Relaxed point defects in Ti5Ta2N6C2 (P-1)

Each is one defect in a periodic cell, named by the atoms that it adds and removes. Nearby atoms may have rearranged, and its site needn't be the most stable one. Unless it was free, the lattice is the bulk crystal's, which may come from another functional.

One interstitial He atom (C2HeN6Ta2Ti5), relaxed in r2SCAN with the lattice free:
16
Lattice="-0.9132 -5.164 -0.0009 -5.2623 -0.0022 -0.0039 -1.7618 0.305 -5.8158" pbc="T T T"
He -1.81 0.21 -5.804
N -3.631 -2.947 -5.431
Ti -4.48 -1.027 -5.051
N -6.145 -4.333 -4.676
Ta -1.798 -2.452 -4.37
N -2.741 -0.566 -3.907
Ti -4.367 -3.782 -3.665
C -5.322 -1.85 -3.275
Ti -0.93 0.056 -2.896
C -2.716 -3.204 -2.522
Ti -3.67 -1.272 -2.132
N -5.296 -4.488 -1.89
Ta -0.977 -2.6 -1.423
N -1.892 -0.721 -1.121
Ti -3.557 -4.027 -0.746
N -4.406 -2.107 -0.366
